Relaxed surfaces of Te3RhAl5O18 (Cmm2)

Miller indices refer to the conventional cell with roughly a = 6.3 Å, b = 19.0 Å, c = 8.8 Å. A slab's termination, or an adsorbate's site, needn't be the most stable one. Unless it was free, the lattice is the bulk crystal's, which may come from another functional.

A (010) slab (20 Al, 72 O, 4 Rh and 12 Te atoms), relaxed in r2SCAN with the first 66 atoms held:
108
Lattice="6.3412 0 0 0 8.8212 0 0 0 32.6983" pbc="T T F"
Te 0 -0.001 11.544
Al 0 2.955 11.548
O 1.226 4.414 11.545
Te 3.171 4.406 11.538
O 5.115 4.414 11.545
O 1.241 7.345 11.537
O 5.1 7.345 11.537
Al 3.171 7.379 11.544
O 1.237 1.479 11.574
Al 3.171 1.46 11.579
O 5.104 1.479 11.574
Al 0 5.871 11.556
O 3.171 5.91 12.737
O 3.171 0.003 12.785
O 3.171 2.946 12.791
O 0 3.002 13.451
O 0 5.899 13.495
O 0 8.729 13.471
Te 3.171 0.021 14.735
Rh 0 1.464 14.735
O 1.981 1.513 14.735
O 4.36 1.513 14.735
Al 3.171 2.963 14.735
O 1.919 4.326 14.735
O 4.423 4.326 14.735
Te 0 4.436 14.735
Rh 3.171 5.876 14.735
Al 0 7.353 14.735
O 1.894 7.415 14.735
O 4.447 7.415 14.735
O 0 3.002 16.019
O 0 5.899 15.975
O 0 8.729 16
O 3.171 0.003 16.685
O 3.171 2.946 16.679
O 3.171 5.91 16.733
Te 0 -0.001 17.926
O 1.237 1.479 17.896
Al 3.171 1.46 17.891
O 5.104 1.479 17.896
Al 0 2.955 17.922
O 1.226 4.414 17.925
Te 3.171 4.406 17.932
O 5.115 4.414 17.925
Al 0 5.871 17.914
O 1.241 7.345 17.933
O 5.1 7.345 17.933
Al 3.171 7.379 17.926
O 3.171 0.016 19.122
O 3.171 2.92 19.151
O 3.171 5.89 19.157
O 0 2.92 19.829
O 0 5.89 19.822
O 0 0.016 19.857
Te 0 4.406 21.047
O 1.93 7.345 21.046
O 4.412 7.345 21.046
Te 3.171 -0.001 21.054
Al 0 1.46 21.088
O 1.933 1.479 21.083
O 4.408 1.479 21.083
Al 3.171 2.955 21.058
O 1.945 4.414 21.054
O 4.397 4.414 21.054
Al 3.171 5.871 21.065
Al 0 7.379 21.053
O 0 2.955 7.135
O 0 5.868 7.133
O 0 0.001 7.198
Al 0 1.437 8.192
Al 0 7.385 8.19
O 1.975 1.511 8.263
O 4.366 1.511 8.263
Te 0 4.412 8.292
O 2.008 4.41 8.281
O 4.333 4.41 8.281
O 1.975 7.315 8.268
O 4.366 7.315 8.268
Te 3.171 0.003 8.458
Al 3.171 2.987 8.515
Al 3.171 5.834 8.514
O 0 0.011 9.631
O 0 2.946 9.621
O 0 5.873 9.618
O 3.171 0.012 10.333
O 3.171 2.913 10.325
O 3.171 5.9 10.317
O 0 0.008 22.328
O 0 2.94 22.259
O 0 5.9 22.279
O 3.171 3.035 22.965
O 3.171 5.861 22.992
O 3.171 8.714 22.962
Al 0 2.974 24.051
O 1.224 1.604 24.227
O 5.117 1.604 24.227
Rh 0 5.851 24.221
Te 0 0.025 24.275
Rh 3.171 1.471 24.265
Te 3.171 4.438 24.341
O 1.273 7.349 24.27
Al 3.171 7.332 24.312
O 5.068 7.349 24.27
O 1.205 4.291 24.35
O 5.136 4.291 24.35
O 3.171 0.005 25.422
O 3.171 2.975 25.546
O 3.171 5.891 25.487

A (010) slab (20 Al, 72 O, 4 Rh and 12 Te atoms), relaxed in r2SCAN:
108
Lattice="6.3412 0 0 0 8.8212 0 0 0 32.6937" pbc="T T F"
O 0 2.931 7.102
O 0 5.857 7.092
O 0 0.002 7.182
Al 0 7.385 8.143
Al 0 1.423 8.178
Te 0 4.394 8.238
O 1.976 1.508 8.313
O 4.366 1.508 8.313
O 2.006 4.411 8.288
O 4.335 4.411 8.288
O 1.972 7.3 8.285
O 4.37 7.3 8.285
Te 3.171 8.811 8.481
Al 3.171 2.988 8.556
Al 3.171 5.831 8.579
O 0 5.911 9.536
O 0 0.012 9.63
O 0 2.968 9.596
O 3.171 8.728 10.345
O 3.171 3.008 10.354
O 3.171 5.9 10.4
Te 0 0.026 11.535
Al 0 2.967 11.496
Rh 0 5.882 11.529
O 1.194 1.527 11.597
Rh 3.171 1.468 11.625
O 5.148 1.527 11.597
O 1.263 4.335 11.575
O 5.078 4.335 11.575
O 1.289 7.409 11.58
O 5.052 7.409 11.58
Te 3.171 4.437 11.658
Al 3.171 7.351 11.657
O 3.171 2.989 12.907
O 3.171 5.904 12.871
O 3.171 8.735 12.877
O 0 0.002 13.511
O 0 2.956 13.511
O 0 5.91 13.558
Al 0 1.462 14.711
Al 0 7.383 14.748
Te 3.171 0.002 14.81
O 1.934 1.48 14.764
O 4.407 1.48 14.764
Al 3.171 2.955 14.819
Te 0 4.408 14.76
O 1.947 4.416 14.788
O 4.394 4.416 14.788
Al 3.171 5.874 14.814
O 1.931 7.348 14.8
O 4.41 7.348 14.8
O 0 0.018 15.957
O 0 2.923 15.985
O 0 5.893 15.989
O 3.171 0.018 16.736
O 3.171 2.923 16.708
O 3.171 5.893 16.705
Te 0 0.002 17.884
O 1.236 1.48 17.93
O 5.105 1.48 17.93
Al 0 2.955 17.875
O 1.223 4.416 17.906
Te 3.171 4.408 17.934
O 5.118 4.416 17.906
Al 0 5.874 17.88
O 1.24 7.348 17.894
O 5.101 7.348 17.894
Al 3.171 7.383 17.946
Al 3.171 1.462 17.982
O 3.171 5.91 19.136
O 3.171 0.002 19.183
O 3.171 2.956 19.183
O 0 2.989 19.786
O 0 5.904 19.823
O 0 8.735 19.817
Te 0 4.437 21.035
Al 0 7.351 21.037
Rh 0 1.468 21.069
O 1.977 1.527 21.097
O 4.364 1.527 21.097
O 1.907 4.335 21.119
O 4.434 4.335 21.119
O 1.881 7.409 21.113
O 4.46 7.409 21.113
Te 3.171 0.026 21.159
Al 3.171 2.967 21.197
Rh 3.171 5.882 21.165
O 0 3.008 22.34
O 0 5.9 22.293
O 0 8.728 22.348
O 3.171 0.012 23.064
O 3.171 2.968 23.098
O 3.171 5.911 23.157
Al 0 2.988 24.138
Al 0 5.831 24.115
Te 0 8.811 24.212
O 1.195 1.508 24.381
O 5.146 1.508 24.381
O 1.164 4.411 24.406
O 5.177 4.411 24.406
O 1.199 7.3 24.408
O 5.142 7.3 24.408
Al 3.171 1.423 24.516
Te 3.171 4.394 24.455
Al 3.171 7.385 24.551
O 3.171 0.002 25.511
O 3.171 2.931 25.591
O 3.171 5.857 25.602

A (110) slab (20 Al, 72 O, 4 Rh and 12 Te atoms), relaxed in r2SCAN with the first 48 atoms held:
108
Lattice="8.8212 0 0 0 10.0238 0 0 0 26.951" pbc="T T F"
O 1.479 8.419 11.186
O 4.414 8.388 11.187
O 7.345 8.385 11.17
Al 1.46 5 11.35
Te 4.406 5.039 11.363
Al 7.379 5.033 11.361
O 1.513 1.63 11.48
O 4.326 1.61 11.539
O 7.415 1.602 11.562
O 0.016 6.167 11.739
O 2.92 6.195 11.748
O 5.89 6.201 11.75
Te -0.001 8 12.35
Al 2.955 8.004 12.351
Al 5.871 8.011 12.354
O 3.002 9.809 12.953
O 8.729 9.827 12.959
O 5.899 9.851 12.967
O 1.479 4.393 13.186
O 4.414 4.417 13.205
O 7.345 4.429 13.194
Rh 1.464 1.003 13.359
Te 4.436 1.003 13.359
Al 7.353 1.003 13.359
O 1.479 7.636 13.533
O 4.414 7.613 13.513
O 7.345 7.6 13.525
O 3.002 2.221 13.765
O 5.899 2.179 13.751
O 8.729 2.202 13.759
Te -0.001 4.03 14.368
Al 2.955 4.026 14.367
Al 5.871 4.019 14.365
O 2.92 5.835 14.97
O 5.89 5.829 14.968
O 0.016 5.862 14.979
O 1.513 0.376 15.239
O 4.326 0.396 15.179
O 7.415 0.404 15.156
Al 1.46 7.03 15.369
Te 4.406 6.991 15.356
Al 7.379 6.997 15.358
O 1.479 3.611 15.533
O 4.414 3.641 15.531
O 7.345 3.644 15.548
O 5.91 8.129 15.735
O 0.003 8.174 15.75
O 2.946 8.18 15.752
O 1.463 6.094 7.162
O 7.401 6.088 7.159
O 4.427 6.225 7.279
Te 0.019 6.101 8.34
Al 2.995 6.176 8.266
Al 5.864 6.197 8.265
O 0.028 7.97 8.815
O 2.777 7.902 8.881
O 6.085 7.912 8.86
O 7.411 2.451 9.118
O 4.446 2.366 9.202
O 1.486 2.473 9.168
Te 4.385 9.076 9.297
O 1.47 5.601 9.541
O 4.432 5.616 9.543
O 7.383 5.612 9.545
Al 1.448 9.04 9.504
Al 7.408 8.999 9.486
O 0.005 0.151 9.608
O 2.809 0.212 9.708
O 6.038 0.184 9.772
Rh 5.883 2.012 10.32
Te 0.04 2.081 10.262
Al 2.941 2.06 10.26
O 2.945 3.849 10.978
O 0.003 3.876 11.022
O 5.924 3.87 11.021
Rh 5.886 0.008 16.371
Te 0.026 9.991 16.376
Al 2.963 10.001 16.372
O 2.851 1.796 17.034
O 0.009 1.801 17.075
O 5.988 1.843 17.054
Al 1.439 3.028 17.228
Al 7.404 3.072 17.246
O 1.45 6.411 17.19
O 4.409 6.384 17.163
O 7.375 6.366 17.168
Te 4.396 3.078 17.388
O 1.51 9.586 17.566
O 7.411 9.624 17.582
O 4.335 9.661 17.574
O 0.021 4.017 17.846
O 2.805 4.142 17.782
O 6.002 4.143 17.788
Al 2.947 5.939 18.501
Al 5.87 5.943 18.503
Te 8.815 5.963 18.453
O 2.997 7.788 19.091
O 5.919 7.807 19.067
O 8.687 7.827 19.079
Al 7.363 9.067 19.332
O 4.407 5.525 19.419
Rh 1.436 9.016 19.449
Te 4.464 9.046 19.369
O 7.36 5.57 19.54
O 1.452 5.641 19.557
O 5.916 0.056 19.946
O 3.024 0.085 20.023
O 8.755 10.02 20.011

A (131) slab (30 Al, 108 O, 6 Rh and 18 Te atoms), relaxed in r2SCAN with the first 54 atoms held:
162
Lattice="10.8639 0 0 -5.3119 12.2505 0 0 0 25.2625" pbc="T T F"
O -0.397 1.171 11.194
O 6.094 3.671 11.199
O 1.376 5.284 11.203
O -2.941 7.748 11.175
O 3.227 9.323 11.167
O -1.024 11.772 11.188
Rh 3.039 1.084 11.301
Rh 8.472 1.084 11.301
Al -0.545 5.176 11.305
Al 4.887 5.159 11.29
Al 1.306 9.245 11.293
Al 6.738 9.263 11.307
O 6.483 1.013 11.388
O 1.776 2.638 11.393
O 8.42 5.094 11.424
O 3.715 6.645 11.412
O -0.593 9.146 11.399
O 5.554 10.736 11.408
O 3.773 4.166 12.521
O -0.529 6.65 12.516
O 5.624 8.263 12.531
O 1.329 10.741 12.529
O 1.923 0.052 12.572
O 8.5 2.622 12.576
Te 1.85 4.1 12.649
Te -1.735 8.147 12.616
Te 3.701 8.151 12.622
Te -5.295 12.243 12.645
Te 0.141 12.241 12.647
Te 7.279 4.107 12.651
O 6.072 5.599 12.746
O 1.778 8.053 12.731
O -2.92 9.657 12.745
O 4.288 1.515 12.807
O -0.072 4.014 12.767
O 3.665 12.115 12.803
O -2.863 7.155 13.85
O 3.627 9.68 13.795
O -1.069 11.3 13.806
O 0.002 1.512 13.866
O 6.15 3.103 13.875
O 1.864 5.593 13.874
Al -1.171 3.008 13.994
Al 4.25 3.009 13.985
Al 0.68 7.058 13.967
Al 6.101 7.066 13.964
Al -2.906 11.16 13.978
Al 2.509 11.168 13.969
O 6.641 0.414 14.092
O 2.329 2.9 14.08
O 8.484 4.511 14.096
O 4.18 6.996 14.091
O -0.513 8.525 14.054
O -4.777 11.085 14.071
O 1.131 0.147 7.145
O 3.3 4.388 7.149
O 7.958 2.826 7.209
O -1.137 7.173 7.158
O 4.801 8.431 7.231
O 0.733 11.267 7.177
O 4.068 1.772 7.296
O -0.612 4.124 7.263
Rh 1.307 4.28 7.35
O 5.645 5.992 7.253
O 1.406 8.076 7.322
O -3.18 9.889 7.326
O 3.295 12.165 7.329
Rh 6.764 4.425 7.357
Al 10.277 0.173 7.728
Al 4.924 0.328 7.732
Al 3.077 8.351 7.729
Al -2.276 8.459 7.722
Te 3.787 3.225 8.531
Te -3.47 11.323 8.541
O -0.537 1.718 8.581
Te 9.176 3.276 8.569
O 5.713 3.439 8.617
O 1.275 5.737 8.597
Te 0.14 7.346 8.555
Te 5.497 7.3 8.599
O 7.443 7.454 8.587
O 3.101 9.865 8.6
Te 2.017 11.452 8.554
O -1.544 11.559 8.585
O 1.824 2.976 8.66
O 8.031 4.877 8.723
O 6.258 0.795 8.835
O -0.951 8.94 8.821
O 5.481 11.105 8.822
O 3.582 7.076 8.868
O 1.769 0.649 9.765
O -1.024 6.371 9.844
O 8.004 2.407 9.87
O 3.67 4.671 9.896
O 5.52 8.763 9.899
O 0.873 10.475 9.864
O 4.272 2.056 10
Al 0.657 2.161 9.98
Al 6.175 2.228 10.017
Al 2.51 6.157 10.032
Al 7.928 6.27 10.014
O 1.326 7.72 10.049
Al -1.024 10.344 10.01
Al 4.365 10.257 10.028
O 3.238 11.796 10.029
O -0.485 3.686 10.058
O 6.02 6.111 10.066
O -2.975 10.209 10.061
O 2.349 0.401 15.238
Al 1.199 1.973 15.235
O 8.524 2.084 15.224
O 4.187 4.488 15.205
Al -2.424 5.964 15.238
O -0.475 6.14 15.214
Al 6.579 1.886 15.25
Al 3.046 6.085 15.255
O 6.068 8.48 15.267
Rh -0.587 10.042 15.292
Rh 4.891 10.132 15.297
O 1.437 10.23 15.269
O 4.682 1.762 15.414
O 0.044 3.495 15.402
O 6.53 5.823 15.393
O 1.896 7.587 15.417
O -2.585 9.927 15.412
O 3.662 11.716 15.401
O 0.077 1.128 16.436
O 6.487 3.283 16.449
O 1.929 5.223 16.449
O -2.51 7.344 16.456
O 3.767 9.268 16.605
O -0.697 11.487 16.575
O 7.091 0.725 16.709
Te 3.525 0.827 16.734
Te 9.02 0.948 16.72
O 2.42 2.404 16.666
O -1.914 4.779 16.67
Te 5.383 4.862 16.692
Te 0.013 4.987 16.7
O 4.271 6.45 16.688
O -0.043 8.806 16.789
Te -3.632 8.896 16.772
Te 1.863 9.062 16.779
O 6.16 10.51 16.826
Al 7.805 3.784 17.549
Al 2.437 3.915 17.552
Al -1.214 7.797 17.6
Al 4.281 7.917 17.644
Al 0.66 11.972 17.617
Al -4.727 12.097 17.574
O 4.12 4.139 17.93
O 2.253 0.128 17.978
O 8.741 2.374 17.953
O -0.284 6.382 17.966
O 5.97 8.148 17.996
O 1.559 10.522 17.988
O 4.814 1.04 18.121
O 0.71 3.896 18.087
O 6.657 5.074 18.083
O -2.347 9.089 18.146
O 4.403 12.101 18.1
O 2.54 7.945 18.165

A (130) slab (30 Al, 108 O, 6 Rh and 18 Te atoms), relaxed in r2SCAN with the first 72 atoms held:
162
Lattice="8.8212 0 0 0 13.4498 0 0 0 27.3589" pbc="T T F"
O 1.513 3.643 11.161
O 4.326 3.599 11.205
O 7.415 3.582 11.222
O 1.479 8.087 11.189
O 4.414 8.115 11.201
O 7.345 8.11 11.217
O 1.479 12.582 11.2
O 4.414 12.57 11.172
O 7.345 12.553 11.177
O 3.002 1.334 11.653
O 8.729 1.348 11.667
O 5.899 1.366 11.685
O 0.003 5.863 11.699
O 2.946 5.859 11.695
O 5.91 5.897 11.733
O 0.016 10.348 11.701
O 2.92 10.328 11.68
O 5.89 10.323 11.676
Te 4.406 11.189 12.542
Al 7.379 11.194 12.546
Rh 1.464 2.242 12.561
Te 4.436 2.242 12.561
Al 7.353 2.242 12.561
Al 1.46 6.716 12.552
Te 4.406 6.745 12.581
Al 7.379 6.741 12.576
Al 1.46 11.218 12.571
O 5.899 3.119 13.438
O 0.016 7.586 13.422
O 2.92 7.606 13.443
O 5.89 7.611 13.447
O 5.91 12.037 13.39
O 0.003 12.071 13.424
O 2.946 12.075 13.428
O 8.729 3.136 13.456
O 3.002 3.15 13.47
O 4.326 0.885 13.918
O 7.415 0.903 13.9
O 1.479 5.352 13.923
O 7.345 5.381 13.946
O 1.479 9.847 13.934
O 4.414 9.819 13.922
O 7.345 9.824 13.906
O 1.513 0.841 13.962
O 4.414 5.365 13.951
Te 0.021 0 14.803
Al 2.963 0 14.803
Rh 5.876 0 14.803
Te -0.001 4.498 14.818
Al 2.955 4.495 14.815
Al 5.871 4.49 14.81
Te -0.001 8.952 14.788
Al 2.955 8.955 14.791
Al 5.871 8.96 14.796
O 1.513 12.609 15.644
O 1.479 3.603 15.672
O 4.414 3.631 15.684
O 7.345 3.626 15.701
O 1.479 8.098 15.684
O 4.414 8.085 15.655
O 7.345 8.069 15.66
O 7.415 12.547 15.706
O 4.326 12.564 15.688
O 3.002 10.3 16.137
O 0.003 1.378 16.182
O 2.946 1.375 16.178
O 5.91 1.412 16.216
O 2.92 5.843 16.164
O 5.89 5.839 16.159
O 0.016 5.864 16.184
O 5.899 10.331 16.168
O 8.729 10.314 16.15
O 2.965 6.051 7.028
O 2.938 1.528 7.113
O 5.842 1.512 7.1
O 5.896 6.032 7.109
O 8.705 6.172 7.063
O 2.969 10.521 7.125
O 5.854 10.508 7.132
O 0.001 1.612 7.156
O 8.819 10.57 7.165
Al 7.405 2.066 8.042
Rh 1.423 6.787 8.005
Al 1.398 2.096 8.071
Te 4.392 2.143 8.105
Te 4.44 6.713 8.061
Al 7.348 6.653 8.086
Al 7.413 11.05 8.067
Al 1.407 11.05 8.063
Te 4.412 11.133 8.144
O 5.912 3.183 8.809
O 0.016 3.209 8.897
O 2.946 3.214 8.877
O 2.997 7.748 8.905
O 5.921 7.698 8.919
O 8.677 7.72 8.915
O 0.01 12.164 8.897
O 2.939 12.174 8.901
O 5.876 12.186 8.888
O 4.325 5.409 9.432
O 7.401 5.423 9.434
O 1.502 0.909 9.485
O 4.413 0.872 9.494
O 7.311 0.889 9.457
O 1.524 5.442 9.473
O 1.491 9.855 9.472
O 4.418 9.854 9.52
O 7.323 9.9 9.505
Te 0.025 4.499 10.298
Al 2.959 4.502 10.305
Rh 5.874 4.485 10.303
Al 2.949 8.959 10.349
Al 5.881 8.953 10.346
Te 8.815 8.981 10.333
Al 2.945 13.427 10.329
Al 5.88 13.433 10.334
Te 8.818 13.439 10.298
Al 1.469 2.236 17.015
Al 7.37 2.261 17.037
Al 1.467 6.725 17.022
Te 4.407 6.722 17.03
Al 7.372 6.728 17.018
Te 4.405 2.274 17.069
Rh 1.469 11.191 17.065
Te 4.433 11.194 17.066
Al 7.351 11.173 17.057
O 5.924 7.661 17.847
O 0.01 3.14 17.861
O 2.898 3.169 17.894
O 5.914 3.176 17.899
O 0.011 7.612 17.853
O 2.911 7.622 17.861
O 2.989 12.142 17.94
O 5.914 12.092 17.917
O 8.728 12.111 17.925
O 4.414 5.463 18.446
O 1.469 0.986 18.46
O 4.415 0.994 18.474
O 7.351 1.01 18.476
O 1.473 5.473 18.459
O 7.357 5.481 18.45
O 4.276 9.906 18.47
O 7.423 9.925 18.481
O 1.532 9.89 18.567
Te 0 4.441 19.221
Al 2.993 4.364 19.301
Al 5.817 4.366 19.3
Te 0.028 8.839 19.295
Al 2.949 8.782 19.274
Rh 5.835 8.942 19.348
Al 3.01 13.344 19.334
Al 5.821 13.341 19.313
Te 8.815 13.428 19.261
O 1.437 3.833 20.249
O 7.376 3.842 20.243
O 4.404 3.904 20.204
O 1.483 8.136 20.238
O 4.422 12.878 20.233
O 7.381 8.14 20.292
O 4.301 8.273 20.272
O 1.447 12.818 20.268
O 7.367 12.844 20.29
